Relaxed crystal structures

BaPdSi2 (Pmmn), relaxed in r2SCAN:
{"group": "Pmmn", "origin": 2, "cell": {"a": 4.189, "b": 6.727, "c": 6.486}, "sites": [["Ba", "2a", 0.25, 0.25, 0.1198], ["Pd", "2b", 0.25, 0.75, 0.4185], ["Si", "4e", 0.25, 0.0558, 0.6315]]}

BaPd2Al (Pmmn), relaxed in r2SCAN:
{"group": "Pmmn", "origin": 2, "cell": {"a": 4.343, "b": 7, "c": 6.287}, "sites": [["Ba", "2a", 0.25, 0.25, 0.1393], ["Pd", "4e", 0.25, 0.0556, 0.6257], ["Al", "2b", 0.25, 0.75, 0.3918]]}
